Relaxed point defects in Cu2MgSiTe3S (Cm)

Each is one defect in a periodic cell, named by the atoms that it adds and removes. Nearby atoms may have rearranged, and its site needn't be the most stable one. Unless it was free, the lattice is the bulk crystal's, which may come from another functional.

Sb in place of one Te atom (Cu12Mg6S6SbSi6Te17, charge +1), relaxed in r2SCAN+rVV10:
48
Lattice="4.0777 8.3899 -5.6491 4.3084 8.3899 5.6504 8.3861 -8.3899 0.0013" pbc="T T T"
S 12.189 -0.054 -4.448
S 8.098 4.006 -4.345
Mg 5.9 9.45 -3.877
Mg 10.223 4.158 -3.081
Si 10.545 -0.014 -3.024
Si 6.373 4.277 -3.035
Te 6.697 6.621 -1.973
Te 10.612 -2.021 -1.469
Te 10.466 10.315 -1.469
Te 6.376 -2.226 -1.388
Te 2.107 1.887 -1.428
Te 10.476 1.938 -1.423
Te 14.69 6.218 -1.437
Te 10.609 6.336 -1.398
Te 6.266 10.601 -1.394
Te 6.197 2.339 -1.256
Cu 4.553 6.878 -0.728
Cu 8.315 -6.506 -0.059
Cu 8.429 6.479 -0.054
Cu 4.254 -2.518 -0.009
Cu 8.526 -1.959 0.021
Cu 8.366 1.844 0.006
Cu 8.379 10.201 0.013
Cu 12.55 10.565 -0.038
Cu 8.422 14.83 -0.033
Cu 12.538 2.295 0.063
Cu 12.658 6.044 0.102
Cu 4.058 2.042 0.289
Te 8.598 4.192 1.145
Te 8.636 -4.257 1.219
S 8.198 -0.061 1.246
Te 4.48 8.404 1.226
Te 12.741 8.351 1.244
Te 8.614 12.546 1.156
Sb 4.333 -0.386 1.302
S 3.945 4.104 1.308
S 12.42 4.167 1.344
S 8.285 8.332 1.322
Mg 10.331 -0.023 2.483
Mg 6.099 4.103 2.487
Mg 14.563 4.135 2.564
Si 10.663 4.216 2.636
Si 6.521 -0.086 2.676
Si 2.332 4.206 2.723
Si 6.57 8.286 2.66
Mg 10.352 8.476 2.703
Te 10.554 2.197 4.145
Te 6.454 6.287 4.184

One Te vacancy (Cu16Mg8S8Si8Te23), relaxed in r2SCAN+rVV10:
63
Lattice="-8.3861 -8.3899 -0.0013 -8.3861 8.3899 -0.0013 24.9276 0 -11.2955" pbc="T T T"
Cu 12.375 -2.379 -11.259
Cu 20.731 -2.338 -11.273
Cu 16.555 1.897 -11.282
Cu 12.334 2.305 -11.281
Cu 16.507 6.508 -11.241
Te 12.616 -0.029 -10.167
Te 21.013 0.006 -10.183
Te 16.756 -4.203 -10.095
S 16.39 -0.024 -10.057
S 7.953 0.065 -10.065
Te 16.808 4.19 -10.091
S 12.291 -4.257 -9.951
S 12.225 4.18 -9.973
Mg 10.093 -0.057 -8.876
Mg 18.563 -0.049 -8.867
Si 10.53 -4.209 -8.668
Si 14.682 -0.079 -8.691
Si 6.269 0.566 -8.672
Si 10.471 4.189 -8.676
Mg 6.007 3.512 -8.612
Mg 14.355 4.377 -8.63
Te 6.171 -1.601 -7.166
Te 2.026 2.155 -7.157
Te 10.329 2.153 -7.171
Te 6.159 6.237 -7.221
Te 6.185 -6.45 -7.139
Te 1.976 -2.217 -7.126
Te 10.375 -2.219 -7.125
Cu 8.202 -2.286 -5.758
Cu 4.05 -6.525 -5.701
Cu -0.171 -2.263 -5.717
Cu 4.091 -1.863 -5.715
Cu -0.098 2.291 -5.688
Cu 4.104 6.55 -5.718
Cu 3.754 1.93 -5.339
Cu 8.66 2.362 -5.313
Te 4.37 -4.179 -4.584
Te 4.458 4.198 -4.585
Te 0.136 -0.001 -4.492
Te 8.516 -0.027 -4.481
S -0.264 4.221 -4.46
S -0.225 -4.115 -4.357
S -4.472 -0.001 -4.386
S 3.902 -0.049 -4.33
Mg 1.914 4.204 -3.256
Mg 1.951 -4.145 -3.141
Mg -2.329 -0.011 -3.13
Mg 6.056 -0.015 -3.089
Si -1.965 4.189 -3.08
Si -1.935 -4.207 -2.988
Si -6.174 0.007 -3.007
Si 2.181 -0.008 -2.971
Te -6.271 -6.35 -1.502
Te -10.48 -2.25 -1.481
Te -6.271 -2.019 -1.49
Te -6.291 2.015 -1.486
Te -2.093 2.223 -1.502
Te -2.096 -2.221 -1.448
Te -10.471 2.204 -1.442
Te -6.288 6.406 -1.398
Cu -8.371 -6.462 -0.048
Cu -8.384 -1.923 -0.025
Cu -4.206 2.3 -0.025
